Relaxed structures from a DFT study of these cases:
- bis(ethylcyclopentadienyl)ruthenium adsorbed on a full inhibitor layer of pivalic acid (bound by tBuCOOH → C5H9O2* + ½ H2; 3.8 per nm²) on bare Ru(0001)
- the reaction Ru(EtCp)2 → C14H17Ru* + H* (by C-H scission; Ru(EtCp)2 = bis(ethylcyclopentadienyl)ruthenium) at a full inhibitor layer of pivalic acid (bound by tBuCOOH → C5H9O2* + ½ H2; 3.8 per nm²) on bare Ru(0001)
- the reaction [C5H9O2]* + Ru(EtCp)2 → EtCp* + [C5H9O2]Ru(EtCp)* (Ru(EtCp)2 = bis(ethylcyclopentadienyl)ruthenium) at a full inhibitor layer of pivalic acid (bound by tBuCOOH → C5H9O2* + ½ H2; 3.8 per nm²) on bare Ru(0001)
- bis(ethylcyclopentadienyl)ruthenium adsorbed on a full inhibitor layer of pivalic acid (bound by tBuCOOH → C5H9O2* + ½ H2; 3.8 per nm²), less one molecule per cell, on bare Ru(0001)
- the reaction Ru(EtCp)2 → C14H17Ru* + H* (by C-H scission; Ru(EtCp)2 = bis(ethylcyclopentadienyl)ruthenium) at a full inhibitor layer of pivalic acid (bound by tBuCOOH → C5H9O2* + ½ H2; 3.8 per nm²), less one molecule per cell, on bare Ru(0001)

They can include metastable forms and reference structures, such as a clean host or a free molecule. Learned potentials proposed many of the starting structures, and made any amorphous part.

A slab (C44H72O12Ru101), relaxed in r2SCAN+rVV10 with the first 50 atoms held:
229
Lattice="13.485 0 0 -6.7425 11.6784 0 0 0 30" pbc="T T F"
Ru 0 1.557 6
Ru 2.697 1.557 6
Ru 5.394 1.557 6
Ru 8.091 1.557 6
Ru 10.788 1.557 6
Ru -1.349 3.893 6
Ru 1.348 3.893 6
Ru 4.045 3.893 6
Ru 6.742 3.893 6
Ru 9.439 3.893 6
Ru -2.697 6.229 6
Ru 0 6.229 6
Ru 2.697 6.229 6
Ru 5.394 6.229 6
Ru 8.091 6.229 6
Ru -4.046 8.564 6
Ru -1.349 8.564 6
Ru 1.348 8.564 6
Ru 4.045 8.564 6
Ru 6.742 8.564 6
Ru -5.394 10.9 6
Ru -2.697 10.9 6
Ru 0 10.9 6
Ru 2.697 10.9 6
Ru 5.394 10.9 6
Ru 1.348 0.779 8.126
Ru 4.045 0.779 8.126
Ru 6.742 0.779 8.126
Ru 9.439 0.779 8.126
Ru 12.136 0.779 8.126
Ru 0 3.114 8.126
Ru 2.697 3.114 8.126
Ru 5.394 3.114 8.126
Ru 8.091 3.114 8.126
Ru 10.788 3.114 8.126
Ru -1.349 5.45 8.126
Ru 1.348 5.45 8.126
Ru 4.045 5.45 8.126
Ru 6.742 5.45 8.126
Ru 9.439 5.45 8.126
Ru -2.697 7.786 8.126
Ru 0 7.786 8.126
Ru 2.697 7.786 8.126
Ru 5.394 7.786 8.126
Ru 8.091 7.786 8.126
Ru -4.046 10.121 8.126
Ru -1.349 10.121 8.126
Ru 1.348 10.121 8.126
Ru 4.045 10.121 8.126
Ru 6.742 10.121 8.126
Ru -2.692 6.235 10.245
Ru 5.389 6.227 10.247
Ru 8.088 6.236 10.248
Ru -1.357 8.573 10.247
Ru 4.05 8.572 10.24
Ru -2.699 10.901 10.25
Ru -0.012 1.569 10.261
Ru 2.699 1.566 10.257
Ru 5.402 1.562 10.264
Ru 8.091 1.551 10.252
Ru 10.792 1.558 10.269
Ru -1.352 3.887 10.253
Ru 1.335 3.877 10.255
Ru 4.039 3.895 10.273
Ru 6.743 3.894 10.253
Ru 9.446 3.888 10.257
Ru -0.003 6.222 10.255
Ru 2.703 6.228 10.259
Ru -4.037 8.561 10.263
Ru 1.353 8.574 10.254
Ru 6.744 8.567 10.258
Ru -5.395 10.893 10.251
Ru 0.005 10.907 10.267
Ru 2.699 10.896 10.254
Ru 5.397 10.899 10.254
Ru 1.363 0.751 12.286
Ru 4.046 0.797 12.265
Ru 6.724 0.818 12.338
Ru 9.429 0.755 12.289
Ru 12.13 0.776 12.327
Ru 2.667 3.128 12.327
Ru 5.414 3.129 12.305
Ru 8.113 3.143 12.269
Ru 10.803 3.114 12.344
Ru -1.348 5.442 12.286
Ru 6.784 5.427 12.269
Ru 9.444 5.406 12.257
Ru 1.333 5.461 12.303
Ru 4.052 5.469 12.327
Ru 0.002 7.739 12.266
Ru -2.695 7.753 12.322
Ru 2.682 7.809 12.281
Ru 5.394 7.771 12.314
Ru 8.113 7.77 12.307
Ru -4.042 10.132 12.307
Ru -1.342 10.124 12.299
Ru 1.333 10.107 12.33
Ru 4.049 10.103 12.278
Ru 6.708 10.11 12.276
Ru 0.071 3.179 12.376
H 1.376 6.995 13.369
O 1.436 0.493 14.328
H 8.893 0.805 14.432
O 11.933 0.885 14.433
O 6.468 1.05 14.443
O 10.813 2.829 14.446
H 2.066 3.108 14.431
O 5.6 3.115 14.373
C 0.964 3.336 14.385
O 4.039 5.722 14.432
O -2.927 7.412 14.39
O 5.388 7.511 14.371
O 8.324 7.51 14.38
O 1.045 9.872 14.399
O -1.191 10.001 14.36
O -4.155 10.254 14.396
H 0.512 2.386 14.683
C -4.058 7.182 14.909
C -0.094 9.761 14.939
C -4.89 11.135 14.924
C 11.125 1.71 14.953
C 5.929 2.056 14.983
H 8.597 4.622 15.024
C 4.613 6.709 14.973
H 3.093 11.054 14.994
H -0.312 4.872 15.24
H -0.56 7.268 15.198
C 9.323 0.281 15.313
H 6.165 10.364 15.264
C 0.663 4.424 15.449
H 1.402 5.223 15.366
H 1.145 7.554 15.53
H 7.236 8.982 15.537
H -2.525 4.95 15.601
H 7.334 5.709 15.611
H 3.947 0.559 15.741
H 3.416 2.254 15.699
H 2.913 8.57 15.791
H 8.456 0.015 15.909
C 8.288 5.253 15.865
C 0.145 7.634 15.95
H 4.548 9.173 15.981
C 6.868 9.908 15.971
C 10.255 1.206 16.098
H 8.653 2.652 16.059
C 9.359 6.306 16.17
H -2.268 8.659 16.222
H -0.091 0.886 16.262
C 3.993 1.52 16.262
C -0.168 9.094 16.312
C -5.482 10.884 16.291
C 5.455 1.955 16.429
C -2.785 5.634 16.412
C 4.335 7.061 16.433
C 3.813 8.497 16.403
H 5.135 4.086 16.517
H -1.991 6.367 16.522
H -0.515 11.657 16.608
C 9.436 2.314 16.736
H 8.161 4.621 16.741
H 3.475 5.128 16.697
H 6.434 7.467 16.689
H 4.83 11.283 16.725
H 2.29 6.41 16.814
H 0.081 6.988 16.829
C -1.579 9.216 16.849
H -3.988 9.434 16.833
H -1.903 10.251 16.847
C 0.694 0.468 16.881
C 0.62 3.857 16.861
H 6.333 9.689 16.897
H 1.777 9.9 16.881
H 1.467 1.219 16.998
H 10.038 3.178 17
H -1.545 3.408 17.04
C 5.536 3.294 17.144
C 3.313 6.136 17.055
C 10.946 0.373 17.166
C 6.184 0.882 17.203
H 3.541 1.407 17.248
C 5.631 6.992 17.235
H -2.833 5.075 17.348
H 8.159 7.735 17.334
C 0.842 9.606 17.34
C -4.514 10.265 17.278
H 6.57 3.54 17.39
H 5.915 5.961 17.447
H 3.573 8.816 17.42
H 7.199 1.177 17.453
C -0.562 3.334 17.472
C 8.989 7.051 17.457
H 2.734 3.749 17.61
H -3.785 10.997 17.626
H 8.974 1.94 17.651
H 11.556 0.988 17.823
C 1.695 3.527 17.754
H -3.645 7.609 17.845
H 3.434 11.562 17.769
H 0.286 0.242 17.866
H -1.639 8.86 17.878
H 0.45 10.446 17.909
H 5.652 0.663 18.133
H 4.972 3.252 18.08
H 3.406 6.14 18.142
H 1.053 8.809 18.051
H -5.069 9.907 18.148
H 8.707 6.307 18.208
H 5.496 7.509 18.19
C -0.225 2.658 18.683
H -1.026 7.317 18.671
C 1.187 2.772 18.855
Ru 0.298 4.703 18.975
H 1.646 7.307 19.155
H -0.907 2.148 19.346
C -0.506 6.709 19.389
C 0.898 6.704 19.645
H 1.771 2.349 19.659
H -2.169 5.525 20.303
C -1.116 5.755 20.254
H 3.284 5.567 20.53
C 1.172 5.746 20.667
C -0.082 5.163 21.044
C 2.503 5.48 21.292
H 2.535 4.448 21.654
H -0.214 4.394 21.792
H 2.786 7.477 22.094
C 2.797 6.443 22.444
H 3.774 6.244 22.886
H 2.043 6.352 23.227

A slab (C30H54O12Ru100), relaxed in r2SCAN+rVV10 with the first 50 atoms held:
196
Lattice="13.485 0 0 -6.7425 11.6784 0 0 0 25" pbc="T T F"
Ru 0 1.557 6
Ru 2.697 1.557 6
Ru 5.394 1.557 6
Ru 8.091 1.557 6
Ru 10.788 1.557 6
Ru -1.349 3.893 6
Ru 1.348 3.893 6
Ru 4.045 3.893 6
Ru 6.742 3.893 6
Ru 9.439 3.893 6
Ru -2.697 6.229 6
Ru 0 6.229 6
Ru 2.697 6.229 6
Ru 5.394 6.229 6
Ru 8.091 6.229 6
Ru -4.046 8.564 6
Ru -1.349 8.564 6
Ru 1.348 8.564 6
Ru 4.045 8.564 6
Ru 6.742 8.564 6
Ru -5.394 10.9 6
Ru -2.697 10.9 6
Ru 0 10.9 6
Ru 2.697 10.9 6
Ru 5.394 10.9 6
Ru 1.348 0.779 8.126
Ru 4.045 0.779 8.126
Ru 6.742 0.779 8.126
Ru 9.439 0.779 8.126
Ru 12.136 0.779 8.126
Ru 0 3.114 8.126
Ru 2.697 3.114 8.126
Ru 5.394 3.114 8.126
Ru 8.091 3.114 8.126
Ru 10.788 3.114 8.126
Ru -1.349 5.45 8.126
Ru 1.348 5.45 8.126
Ru 4.045 5.45 8.126
Ru 6.742 5.45 8.126
Ru 9.439 5.45 8.126
Ru -2.697 7.786 8.126
Ru 0 7.786 8.126
Ru 2.697 7.786 8.126
Ru 5.394 7.786 8.126
Ru 8.091 7.786 8.126
Ru -4.046 10.121 8.126
Ru -1.349 10.121 8.126
Ru 1.348 10.121 8.126
Ru 4.045 10.121 8.126
Ru 6.742 10.121 8.126
Ru 2.7 1.564 10.249
Ru 1.351 3.89 10.246
Ru 6.743 3.896 10.249
Ru -2.693 6.234 10.242
Ru 8.09 1.549 10.254
Ru -0.013 1.56 10.251
Ru 5.401 1.56 10.262
Ru 10.788 1.556 10.269
Ru -1.349 3.891 10.262
Ru 4.035 3.898 10.254
Ru 9.448 3.891 10.258
Ru 0 6.223 10.254
Ru 2.698 6.229 10.251
Ru 5.39 6.231 10.25
Ru 8.09 6.24 10.253
Ru -4.04 8.571 10.272
Ru -1.349 8.57 10.254
Ru 1.349 8.569 10.261
Ru 4.047 8.567 10.252
Ru 6.739 8.567 10.266
Ru -5.397 10.897 10.258
Ru -2.701 10.898 10.259
Ru 0 10.901 10.278
Ru 2.695 10.893 10.26
Ru 5.394 10.899 10.259
Ru 9.425 0.749 12.288
Ru 1.347 0.799 12.296
Ru 4.036 0.809 12.266
Ru 6.721 0.811 12.344
Ru 12.125 0.778 12.331
Ru 2.686 3.117 12.285
Ru 5.414 3.13 12.294
Ru 8.107 3.143 12.268
Ru 10.794 3.116 12.339
Ru 0.04 3.155 12.284
Ru -1.325 5.433 12.289
Ru 1.329 5.449 12.296
Ru 6.786 5.435 12.269
Ru 9.445 5.411 12.261
Ru 4.032 5.457 12.324
Ru 0.025 7.72 12.27
Ru -2.694 7.756 12.317
Ru 2.672 7.788 12.282
Ru 5.394 7.766 12.342
Ru 8.118 7.787 12.32
Ru -1.348 10.112 12.323
Ru 1.327 10.091 12.347
Ru 4.047 10.093 12.285
Ru 6.703 10.113 12.285
Ru -4.064 10.166 12.339
O 1.373 0.69 14.347
O 5.76 3.16 14.344
O 11.91 0.906 14.441
O 10.753 2.827 14.426
O 4.078 5.635 14.42
O -2.901 7.411 14.372
O 5.44 7.414 14.415
O 8.356 7.616 14.4
O 1.025 9.806 14.418
O -1.212 9.916 14.409
O -4.248 10.428 14.437
H 8.896 0.607 14.497
O 6.423 1.022 14.45
C 11.082 1.721 14.947
C -4.035 7.232 14.908
C 5.951 2.072 14.967
H 8.546 4.715 15.022
C 4.661 6.598 14.993
C -0.111 9.653 14.965
C -4.94 11.349 14.96
H 3.189 10.972 15.138
H -0.49 7.08 15.179
C 9.364 0.184 15.41
H 1.223 7.441 15.396
H 6.148 10.538 15.532
H 3.53 1.281 15.639
H -2.545 4.968 15.615
H 7.326 5.842 15.629
H 3.611 3.048 15.712
H 2.946 8.45 15.714
H 7.299 9.218 15.758
H 8.643 2.675 15.895
C 8.265 5.349 15.872
C 0.25 7.474 15.883
H 1.781 11.581 16.038
C 10.231 1.228 16.114
H 4.572 9.017 16.065
C 3.901 2.127 16.221
C 9.366 6.37 16.173
H -2.251 8.578 16.24
C 6.918 10.14 16.199
H -0.031 1.202 16.322
H 2.415 5.848 16.333
C -0.123 8.909 16.308
C 5.423 2.043 16.396
C -2.801 5.647 16.431
C 3.786 8.344 16.401
C -5.44 11.172 16.386
C 4.316 6.907 16.45
H -1.265 11.577 16.509
H 5.757 4.159 16.601
H -1.987 6.351 16.566
C 9.332 2.319 16.659
H 8.125 4.713 16.742
H 0.272 6.821 16.759
H -3.902 9.74 16.842
H 6.318 7.544 16.905
H 1.816 9.732 16.879
H 4.916 11.475 16.906
C 0.751 0.795 16.956
H 1.53 1.547 17.05
H 9.907 3.169 17.019
C 3.271 5.939 16.997
C -1.494 8.888 16.953
C 5.804 0.755 17.096
H 3.692 4.944 17.13
H 6.884 0.693 17.225
H 3.436 2.105 17.209
C 5.885 3.256 17.192
H 8.181 7.881 17.224
H 6.463 9.915 17.168
C 10.981 0.565 17.26
C 5.549 6.923 17.35
C 0.871 9.458 17.329
H -1.763 9.864 17.346
C -4.363 10.609 17.297
H -2.892 5.066 17.352
C 8.984 7.177 17.42
H 3.468 8.64 17.401
H 8.755 1.915 17.493
H 6.929 3.169 17.485
H 5.957 5.93 17.528
H -3.587 11.35 17.492
H 11.546 1.295 17.841
H -3.65 7.731 17.81
H -1.474 8.189 17.793
H 0.458 10.33 17.836
H 10.249 0.097 17.925
H 0.343 0.601 17.951
H 2.924 6.295 17.971
H 5.339 0.711 18.084
H 5.286 3.342 18.103
H 1.062 8.694 18.088
H 8.647 6.485 18.196
H 5.274 7.353 18.317
H -4.803 10.314 18.253

A slab (C39H63O10Ru101), relaxed in r2SCAN+rVV10 with the first 50 atoms held:
213
Lattice="13.485 0 0 -6.7425 11.6784 0 0 0 30" pbc="T T F"
Ru 0 1.557 6
Ru 2.697 1.557 6
Ru 5.394 1.557 6
Ru 8.091 1.557 6
Ru 10.788 1.557 6
Ru -1.349 3.893 6
Ru 1.348 3.893 6
Ru 4.045 3.893 6
Ru 6.742 3.893 6
Ru 9.439 3.893 6
Ru -2.697 6.229 6
Ru 0 6.229 6
Ru 2.697 6.229 6
Ru 5.394 6.229 6
Ru 8.091 6.229 6
Ru -4.046 8.564 6
Ru -1.349 8.564 6
Ru 1.348 8.564 6
Ru 4.045 8.564 6
Ru 6.742 8.564 6
Ru -5.394 10.9 6
Ru -2.697 10.9 6
Ru 0 10.9 6
Ru 2.697 10.9 6
Ru 5.394 10.9 6
Ru 1.348 0.779 8.126
Ru 4.045 0.779 8.126
Ru 6.742 0.779 8.126
Ru 9.439 0.779 8.126
Ru 12.136 0.779 8.126
Ru 0 3.114 8.126
Ru 2.697 3.114 8.126
Ru 5.394 3.114 8.126
Ru 8.091 3.114 8.126
Ru 10.788 3.114 8.126
Ru -1.349 5.45 8.126
Ru 1.348 5.45 8.126
Ru 4.045 5.45 8.126
Ru 6.742 5.45 8.126
Ru 9.439 5.45 8.126
Ru -2.697 7.786 8.126
Ru 0 7.786 8.126
Ru 2.697 7.786 8.126
Ru 5.394 7.786 8.126
Ru 8.091 7.786 8.126
Ru -4.046 10.121 8.126
Ru -1.349 10.121 8.126
Ru 1.348 10.121 8.126
Ru 4.045 10.121 8.126
Ru 6.742 10.121 8.126
Ru 4.034 3.901 10.247
Ru 6.741 3.898 10.241
Ru 5.39 6.229 10.232
Ru 8.089 6.234 10.249
Ru 2.699 10.901 10.243
Ru -0.007 1.56 10.255
Ru 2.699 1.561 10.253
Ru 5.397 1.561 10.26
Ru 8.088 1.551 10.251
Ru 10.79 1.557 10.263
Ru -1.347 3.895 10.262
Ru 1.353 3.889 10.255
Ru 9.446 3.891 10.261
Ru -2.694 6.235 10.255
Ru -0.002 6.226 10.256
Ru 2.699 6.232 10.256
Ru -4.04 8.567 10.275
Ru -1.357 8.565 10.273
Ru 1.347 8.566 10.257
Ru 4.039 8.561 10.254
Ru 6.737 8.566 10.251
Ru -5.391 10.9 10.255
Ru -2.694 10.893 10.266
Ru -0.001 10.9 10.279
Ru 5.398 10.895 10.257
Ru 1.346 0.789 12.316
Ru 4.04 0.811 12.273
Ru 6.716 0.809 12.348
Ru 9.419 0.775 12.269
Ru 12.113 0.761 12.314
Ru 2.7 3.132 12.295
Ru 8.102 3.134 12.27
Ru 10.806 3.103 12.341
Ru 0.04 3.157 12.288
Ru 5.415 3.151 12.296
Ru -1.321 5.437 12.295
Ru 1.36 5.438 12.307
Ru 9.443 5.41 12.269
Ru 4.025 5.469 12.295
Ru 6.742 5.462 12.271
Ru 0.012 7.723 12.285
Ru 2.707 7.764 12.302
Ru 5.366 7.785 12.296
Ru 8.08 7.773 12.31
Ru -1.321 10.096 12.342
Ru 1.358 10.129 12.327
Ru 4.057 10.082 12.282
Ru 6.703 10.091 12.28
Ru -4.056 10.153 12.334
Ru -2.718 7.746 12.366
O 5.852 3.189 14.328
O 1.333 0.58 14.378
O 11.737 0.732 14.395
O 6.307 0.999 14.447
O 10.949 2.827 14.426
O 8.187 7.595 14.372
O -1.03 9.817 14.41
O 1.201 10.065 14.395
O -4.217 10.359 14.421
O -3.065 7.415 14.475
C 0.112 9.709 14.943
C 11.15 1.697 14.965
C 5.918 2.085 14.956
C 9.262 7.267 14.962
C -4.952 11.234 14.964
H 9.661 4.671 15.089
H 7.908 5 15.085
H 1.226 7.334 15.092
H -0.548 7.181 15.174
H 8.69 0.681 15.447
H 8.707 2.45 15.538
H 6.079 10.532 15.519
H 3.39 1.564 15.579
H 3.676 3.306 15.611
H 7.151 9.125 15.633
C 8.82 5.032 15.689
C 0.349 7.464 15.735
C 8.999 1.537 16.056
C 6.831 10.036 16.135
C 3.846 2.374 16.154
C 9.071 6.444 16.241
C 0.241 8.918 16.24
H 3.829 10.998 16.247
C 10.51 1.485 16.335
H 0.097 1.107 16.419
C 5.35 2.123 16.366
H 6.945 6.881 16.413
H 2.4 9.106 16.41
C -5.454 10.976 16.377
H 8.69 4.35 16.53
H -1.893 8.959 16.537
H -1.634 11.668 16.472
H 5.898 4.213 16.581
H -2.279 6.186 16.582
H 0.452 6.787 16.585
H 1.207 3.667 16.746
H -4.021 9.392 16.737
H 10.839 3.581 16.834
C 10.814 0.124 16.941
C 0.828 0.591 17.04
H 8.467 1.48 17.008
C 7.835 6.855 17.042
C 1.505 9.289 17.005
C 5.539 0.792 17.071
H 3.359 2.441 17.129
C -3.185 6.425 17.139
C -0.985 9.043 17.131
H 6.371 9.767 17.09
H 11.856 0.033 17.227
H 6.593 0.559 17.225
H 1.66 1.27 17.212
C 5.934 3.292 17.163
H 3.47 5.067 17.213
C -4.394 10.289 17.228
C 10.952 2.599 17.288
H 1.494 10.342 17.293
H -3.545 10.951 17.409
H 6.969 3.105 17.451
C 1.345 4.421 17.507
H 7.96 7.83 17.51
H 12.001 2.466 17.567
H -3.044 7.386 17.632
H -0.997 9.991 17.668
C 2.54 5.164 17.75
H 7.676 6.118 17.834
H 3.462 11.675 17.839
H 10.158 5.669 17.917
H -0.971 8.238 17.867
H 1.563 8.682 17.913
H 0.376 0.366 18.01
H 5.042 0.809 18.045
H 5.343 3.441 18.069
H 10.354 2.56 18.203
H -4.82 10.011 18.196
C 0.348 4.886 18.42
H -0.668 4.527 18.477
C 2.279 6.08 18.814
C 0.92 5.915 19.238
H 2.98 6.791 19.226
H 2.234 1.119 19.417
Ru 2.012 4.058 19.565
H 4.507 2.503 19.793
H 5.037 5.436 19.93
H -0.039 7.7 19.868
C 2.361 1.955 20.087
H -1.781 5.939 20.087
C 3.566 2.692 20.286
C 0.231 6.724 20.292
H 6.047 4.155 20.6
C 1.364 2.502 20.949
C 5.447 5.03 20.857
C -1.018 6.062 20.858
H 0.345 2.158 21.039
H 0.944 6.933 21.095
C 3.327 3.706 21.269
H -0.782 5.073 21.256
H 6.117 5.771 21.295
C 1.96 3.576 21.679
H -1.451 6.664 21.658
C 4.327 4.669 21.827
H 3.802 5.575 22.143
H 1.47 4.192 22.419
H 4.763 4.237 22.737

A slab (C25H45O10Ru100), relaxed in r2SCAN+rVV10 with the first 50 atoms held:
180
Lattice="13.485 0 0 -6.7425 11.6784 0 0 0 25" pbc="T T F"
Ru 0 1.557 6
Ru 2.697 1.557 6
Ru 5.394 1.557 6
Ru 8.091 1.557 6
Ru 10.788 1.557 6
Ru -1.349 3.893 6
Ru 1.348 3.893 6
Ru 4.045 3.893 6
Ru 6.742 3.893 6
Ru 9.439 3.893 6
Ru -2.697 6.229 6
Ru 0 6.229 6
Ru 2.697 6.229 6
Ru 5.394 6.229 6
Ru 8.091 6.229 6
Ru -4.046 8.564 6
Ru -1.349 8.564 6
Ru 1.348 8.564 6
Ru 4.045 8.564 6
Ru 6.742 8.564 6
Ru -5.394 10.9 6
Ru -2.697 10.9 6
Ru 0 10.9 6
Ru 2.697 10.9 6
Ru 5.394 10.9 6
Ru 1.348 0.779 8.126
Ru 4.045 0.779 8.126
Ru 6.742 0.779 8.126
Ru 9.439 0.779 8.126
Ru 12.136 0.779 8.126
Ru 0 3.114 8.126
Ru 2.697 3.114 8.126
Ru 5.394 3.114 8.126
Ru 8.091 3.114 8.126
Ru 10.788 3.114 8.126
Ru -1.349 5.45 8.126
Ru 1.348 5.45 8.126
Ru 4.045 5.45 8.126
Ru 6.742 5.45 8.126
Ru 9.439 5.45 8.126
Ru -2.697 7.786 8.126
Ru 0 7.786 8.126
Ru 2.697 7.786 8.126
Ru 5.394 7.786 8.126
Ru 8.091 7.786 8.126
Ru -4.046 10.121 8.126
Ru -1.349 10.121 8.126
Ru 1.348 10.121 8.126
Ru 4.045 10.121 8.126
Ru 6.742 10.121 8.126
Ru 8.091 1.556 10.246
Ru 4.041 3.897 10.245
Ru 6.748 3.904 10.241
Ru 5.391 6.229 10.234
Ru 8.087 6.235 10.246
Ru 6.735 8.567 10.248
Ru 2.702 10.898 10.241
Ru -0.004 1.56 10.259
Ru 2.699 1.555 10.265
Ru 5.394 1.557 10.257
Ru 10.793 1.558 10.258
Ru -1.348 3.896 10.26
Ru 1.349 3.892 10.257
Ru 9.445 3.89 10.255
Ru -2.692 6.238 10.255
Ru -0.004 6.229 10.256
Ru 2.7 6.231 10.256
Ru -4.04 8.57 10.275
Ru -1.357 8.566 10.274
Ru 1.347 8.562 10.252
Ru 4.037 8.562 10.254
Ru -5.39 10.902 10.261
Ru -2.702 10.9 10.286
Ru -0.004 10.895 10.266
Ru 5.398 10.898 10.259
Ru 1.341 0.787 12.329
Ru 4.079 0.835 12.341
Ru 6.776 0.792 12.275
Ru 9.408 0.777 12.263
Ru 12.111 0.768 12.322
Ru 5.426 3.133 12.287
Ru 8.093 3.112 12.27
Ru 10.791 3.104 12.338
Ru 0.032 3.158 12.289
Ru 2.667 3.157 12.286
Ru -1.32 5.44 12.296
Ru 1.356 5.447 12.308
Ru 9.443 5.412 12.265
Ru 4.027 5.466 12.295
Ru 6.738 5.459 12.274
Ru 0.012 7.725 12.286
Ru 2.702 7.757 12.302
Ru 5.362 7.783 12.294
Ru 8.073 7.778 12.299
Ru -4.062 10.148 12.342
Ru -1.316 10.111 12.336
Ru 1.356 10.124 12.329
Ru 4.055 10.082 12.281
Ru 6.698 10.093 12.281
Ru -2.724 7.742 12.37
O 5.474 3.061 14.343
O 1.318 0.556 14.397
O 11.64 0.737 14.393
O 4.222 1.203 14.445
O 10.832 2.822 14.423
O 8.131 7.592 14.352
O -1.057 9.949 14.409
O 1.186 9.979 14.406
O -4.254 10.32 14.418
O -3.128 7.369 14.478
C 11.019 1.687 14.954
C 4.75 2.228 14.964
H 7.828 4.97 15.024
C 9.191 7.235 14.951
C 0.066 9.742 14.954
C -4.982 11.194 14.97
H 9.579 4.629 15.075
H -0.714 7.246 15.337
H 8.546 0.627 15.396
H 1.064 7.311 15.373
H 5.996 10.611 15.414
H 8.523 2.393 15.505
H 6.986 9.136 15.474
H 3.048 4.133 15.736
C 8.725 4.994 15.653
H 2.302 2.534 15.857
C 0.154 7.538 15.936
C 8.83 1.482 16.019
C 6.699 10.036 16.017
C 8.964 6.404 16.217
H 3.715 10.966 16.206
C 10.344 1.452 16.306
C 3.016 3.213 16.326
H 6.834 6.823 16.313
C 0.091 9.034 16.304
C 4.422 2.585 16.407
H 5.395 4.532 16.378
C -5.54 10.884 16.358
H 0.154 1.103 16.502
H 8.563 4.31 16.487
H -2.055 9.082 16.479
H -2.404 6.104 16.603
H 2.24 9.186 16.569
H -4.241 9.181 16.659
H 3.857 0.539 16.782
H 10.617 3.548 16.84
C 10.69 0.096 16.9
H 0.157 6.939 16.851
H 6.196 9.734 16.939
H 8.284 1.407 16.964
H 6.426 3.221 16.957
C 5.406 3.612 16.962
C 7.697 6.793 16.979
C 0.798 0.469 17.111
C -3.309 6.392 17.14
C -1.183 9.326 17.081
C 1.324 9.416 17.112
H 11.741 0.037 17.161
C -4.579 10.06 17.203
C 4.436 1.324 17.26
C 10.758 2.563 17.276
H 2.665 3.461 17.331
H 1.323 10.482 17.346
H 1.672 1.048 17.406
H 5.46 0.962 17.381
H -1.241 10.38 17.356
H 11.811 2.459 17.548
H 7.788 7.758 17.471
H -3.701 10.631 17.499
H -3.144 7.371 17.588
H 7.512 6.038 17.747
H 3.362 11.626 17.811
H 10.007 5.675 17.948
H 0.264 0.189 18.022
H 5.134 3.849 17.994
H -1.2 8.731 17.997
H 1.326 8.86 18.053
H -5.088 9.738 18.115
H 10.165 2.493 18.191
H 4.026 1.525 18.253
